Relaxed surfaces of WAlGe (P3212)

Miller indices refer to the conventional cell with roughly a = 4.8 Å, c = 6.7 Å. A slab's termination, or an adsorbate's site, needn't be the most stable one. Unless it was free, the lattice is the bulk crystal's, which may come from another functional.

A (2-1-11) slab with H added as an adsorbate (12 Al, 12 Ge, 1 H and 12 W atoms), relaxed in RPBE with the first 18 atoms held:
37
Lattice="8.3353 0 0 4.0536 7.2833 0 0 0 22.4799" pbc="T T F"
Ge 3.004 0.927 6.08
Al 9.731 3.39 6.214
Ge 8.171 1.291 6.44
Al 6.549 3.882 6.41
W 8.402 5.805 6.396
W 5.255 6.3 6.636
Ge 11.052 5.557 6.664
Al 5.547 0.772 6.89
W 4.019 3.162 7.095
W 1.531 1.696 8.432
Ge 8.45 4.118 8.414
Al 6.996 6.56 8.457
W 6.576 2.274 8.843
Ge 5.138 4.72 8.843
Al 12.073 7.103 8.843
Al 2.626 3.991 9.229
Ge 4.054 1.533 9.272
W 9.534 6.401 9.254
Ge 1.507 0.091 10.745
Al 8.357 2.539 10.798
Ge 6.571 0.619 11.127
W 6.996 5.012 11.082
Al 5.197 3.013 11.233
W 3.786 5.461 11.19
Al 4.049 0.066 11.407
W 2.589 2.38 11.491
Ge 9.638 4.785 11.5
W 8.428 0.88 12.923
Ge 7.04 3.068 13.349
Al 5.323 5.798 13.283
W 5.132 1.289 13.361
W 7.927 5.608 13.448
Ge 3.795 3.596 13.593
Al 10.641 6.263 13.57
Al 9.562 3.297 13.739
Ge 2.579 0.793 13.858
H 6.534 5.229 14.556

A (2-1-11) slab with H added as an adsorbate (12 Al, 12 Ge, 1 H and 12 W atoms), relaxed in RPBE with the first 18 atoms held:
37
Lattice="8.3353 0 0 4.0536 7.2833 0 0 0 22.4799" pbc="T T F"
Ge 3.004 0.927 6.08
Al 9.731 3.39 6.214
Ge 8.171 1.291 6.44
Al 6.549 3.882 6.41
W 8.402 5.805 6.396
W 5.255 6.3 6.636
Ge 11.052 5.557 6.664
Al 5.547 0.772 6.89
W 4.019 3.162 7.095
W 1.531 1.696 8.432
Ge 8.45 4.118 8.414
Al 6.996 6.56 8.457
W 6.576 2.274 8.843
Ge 5.138 4.72 8.843
Al 12.073 7.103 8.843
Al 2.626 3.991 9.229
Ge 4.054 1.533 9.272
W 9.534 6.401 9.254
Ge 1.522 0.066 10.721
W 7.015 4.907 10.746
Al 8.373 2.514 10.802
Ge 6.553 0.601 11.139
Al 5.198 3.008 11.226
W 3.773 5.486 11.225
Al 8.055 7.254 11.415
W 2.61 2.346 11.53
Ge 9.58 4.779 11.559
W 8.454 0.879 12.909
Al 5.595 5.679 13.138
Ge 7.041 3.212 13.219
W 5.125 1.206 13.359
Ge 3.833 3.594 13.55
Al 10.76 6.247 13.621
W 8.157 5.722 13.654
Al 9.563 3.338 13.789
Ge 2.543 0.744 13.896
H 7.657 5.231 15.252

A (2-1-11) slab with OH added as an adsorbate (12 Al, 12 Ge, 1 H, 1 O and 12 W atoms), relaxed in RPBE with the first 18 atoms held:
38
Lattice="8.3353 0 0 4.0536 7.2833 0 0 0 22.4799" pbc="T T F"
Ge 3.004 0.927 6.08
Al 9.731 3.39 6.214
Ge 8.171 1.291 6.44
Al 6.549 3.882 6.41
W 8.402 5.805 6.396
W 5.255 6.3 6.636
Ge 11.052 5.557 6.664
Al 5.547 0.772 6.89
W 4.019 3.162 7.095
W 1.531 1.696 8.432
Ge 8.45 4.118 8.414
Al 6.996 6.56 8.457
W 6.576 2.274 8.843
Ge 5.138 4.72 8.843
Al 12.073 7.103 8.843
Al 2.626 3.991 9.229
Ge 4.054 1.533 9.272
W 9.534 6.401 9.254
Ge 1.556 0.042 10.685
W 7.038 4.897 10.707
Al 8.384 2.508 10.791
Ge 6.531 0.635 11.135
Al 5.186 3.041 11.221
W 3.75 5.513 11.24
W 2.611 2.31 11.525
Al 8.075 7.198 11.512
Ge 9.561 4.773 11.578
W 8.495 0.84 12.864
Al 5.645 5.691 13.058
Ge 7.035 3.17 13.22
W 5.109 1.356 13.336
Ge 3.78 3.679 13.532
Al 10.656 6.307 13.56
Al 9.569 3.23 13.741
Ge 2.601 0.783 13.906
W 8.095 5.57 13.897
O 7.916 5.485 15.786
H 7.095 5.405 16.296

A (2-1-11) slab with OH added as an adsorbate (12 Al, 12 Ge, 1 H, 1 O and 12 W atoms), relaxed in RPBE with the first 18 atoms held:
38
Lattice="8.3353 0 0 4.0536 7.2833 0 0 0 22.4799" pbc="T T F"
Ge 3.004 0.927 6.08
Al 9.731 3.39 6.214
Ge 8.171 1.291 6.44
Al 6.549 3.882 6.41
W 8.402 5.805 6.396
W 5.255 6.3 6.636
Ge 11.052 5.557 6.664
Al 5.547 0.772 6.89
W 4.019 3.162 7.095
W 1.531 1.696 8.432
Ge 8.45 4.118 8.414
Al 6.996 6.56 8.457
W 6.576 2.274 8.843
Ge 5.138 4.72 8.843
Al 12.073 7.103 8.843
Al 2.626 3.991 9.229
Ge 4.054 1.533 9.272
W 9.534 6.401 9.254
Ge 1.51 0.086 10.752
Al 8.357 2.546 10.788
Ge 6.571 0.619 11.115
W 6.982 5.013 11.125
Al 5.187 3.014 11.214
W 3.795 5.463 11.216
Al 4.054 0.058 11.41
W 2.584 2.383 11.473
Ge 9.628 4.797 11.508
W 8.413 0.873 12.918
Ge 7.043 3.066 13.251
W 5.135 1.295 13.362
Al 5.249 5.813 13.41
W 7.932 5.62 13.489
Ge 3.759 3.587 13.562
Al 10.621 6.26 13.57
Al 9.543 3.294 13.74
Ge 2.578 0.845 13.796
O 6.304 5.451 14.943
H 6.216 4.565 15.34

A (11-21) slab with H added as an adsorbate (12 Al, 12 Ge, 1 H and 12 W atoms), relaxed in RPBE with the first 18 atoms held:
37
Lattice="8.3353 0 0 -4.0536 7.2833 0 0 0 22.3795" pbc="T T F"
Ge 2.825 2.312 6.169
Al 4.264 4.642 6.154
Al 5.55 2.055 6.311
Ge -0.048 6.597 6.422
Al 0.195 2.316 6.53
Ge 3.039 7.021 6.561
W -2.662 7.156 6.578
W -1.461 4.393 6.688
W 1.618 4.663 6.891
Al 2.935 0.745 8.511
W 4.301 3.1 8.571
Ge -2.647 5.449 8.643
W 5.504 0.267 8.668
Ge -1.409 2.639 8.741
W 0.292 0.546 8.894
Al -0.038 5.083 8.889
Ge 1.637 3.021 9.015
Al 3.055 5.445 9.03
Al 5.714 3.871 10.848
Ge 4.286 1.457 10.853
Al 6.907 0.988 10.991
W -1.246 6.332 10.99
Ge 1.39 5.892 11.137
W 0.008 3.483 11.155
W 3.047 3.823 11.327
Ge 4.463 6.166 11.259
Al 1.668 1.451 11.363
W 5.707 2.241 12.986
W 2.949 6.706 13.205
Ge -1.218 4.574 13.3
Ge -0.129 1.733 13.447
W -2.394 7.037 13.39
Al 0.31 7.177 13.355
Ge 3.057 2.21 13.642
Al 1.486 4.449 13.575
Al 4.435 4.553 13.766
H -1.16 6.948 14.69

A (11-21) slab with OH added as an adsorbate (12 Al, 12 Ge, 1 H, 1 O and 12 W atoms), relaxed in RPBE with the first 18 atoms held:
38
Lattice="8.3353 0 0 -4.0536 7.2833 0 0 0 22.3795" pbc="T T F"
Ge 2.825 2.312 6.169
Al 4.264 4.642 6.154
Al 5.55 2.055 6.311
Ge -0.048 6.597 6.422
Al 0.195 2.316 6.53
Ge 3.039 7.021 6.561
W -2.662 7.156 6.578
W -1.461 4.393 6.688
W 1.618 4.663 6.891
Al 2.935 0.745 8.511
W 4.301 3.1 8.571
Ge -2.647 5.449 8.643
W 5.504 0.267 8.668
Ge -1.409 2.639 8.741
W 0.292 0.546 8.894
Al -0.038 5.083 8.889
Ge 1.637 3.021 9.015
Al 3.055 5.445 9.03
Ge 4.273 1.467 10.845
Al 5.713 3.889 10.842
W -1.24 6.363 10.862
Al 6.914 0.994 10.975
Ge 1.395 5.903 11.129
W -0.004 3.496 11.203
W 3.048 3.829 11.33
Ge 4.526 6.2 11.287
Al 1.667 1.436 11.455
W 5.713 2.228 12.973
Ge -1.233 4.726 13.244
W 2.955 6.788 13.201
Al 0.236 7.172 13.218
Ge -0.109 1.865 13.5
Al 1.501 4.468 13.572
Ge 3.114 2.252 13.719
Al 4.408 4.558 13.707
W -2.575 7.026 13.694
O -2.249 7.045 15.598
H -3.024 6.925 16.173

A (11-21) slab (12 Al, 12 Ge and 12 W atoms), relaxed in RPBE with the first 18 atoms held:
36
Lattice="8.3353 0 0 -4.0536 7.2833 0 0 0 22.3795" pbc="T T F"
Ge 2.825 2.312 6.169
Al 4.264 4.642 6.154
Al 5.55 2.055 6.311
Ge -0.048 6.597 6.422
Al 0.195 2.316 6.53
Ge 3.039 7.021 6.561
W -2.662 7.156 6.578
W -1.461 4.393 6.688
W 1.618 4.663 6.891
Al 2.935 0.745 8.511
W 4.301 3.1 8.571
Ge -2.647 5.449 8.643
W 5.504 0.267 8.668
Ge -1.409 2.639 8.741
W 0.292 0.546 8.894
Al -0.038 5.083 8.889
Ge 1.637 3.021 9.015
Al 3.055 5.445 9.03
Ge 4.297 1.454 10.863
Al 5.726 3.872 10.85
Al 6.914 0.996 10.99
W -1.261 6.36 10.984
Ge 1.395 5.893 11.137
W 0.011 3.498 11.206
Ge 4.451 6.178 11.238
W 3.073 3.821 11.31
Al 1.676 1.482 11.363
W 5.741 2.235 12.988
W 2.954 6.696 13.194
Ge -1.225 4.624 13.318
W -2.383 6.997 13.301
Al 0.335 7.131 13.354
Ge -0.091 1.722 13.457
Al 1.549 4.404 13.567
Ge 3.105 2.144 13.699
Al 4.441 4.54 13.725
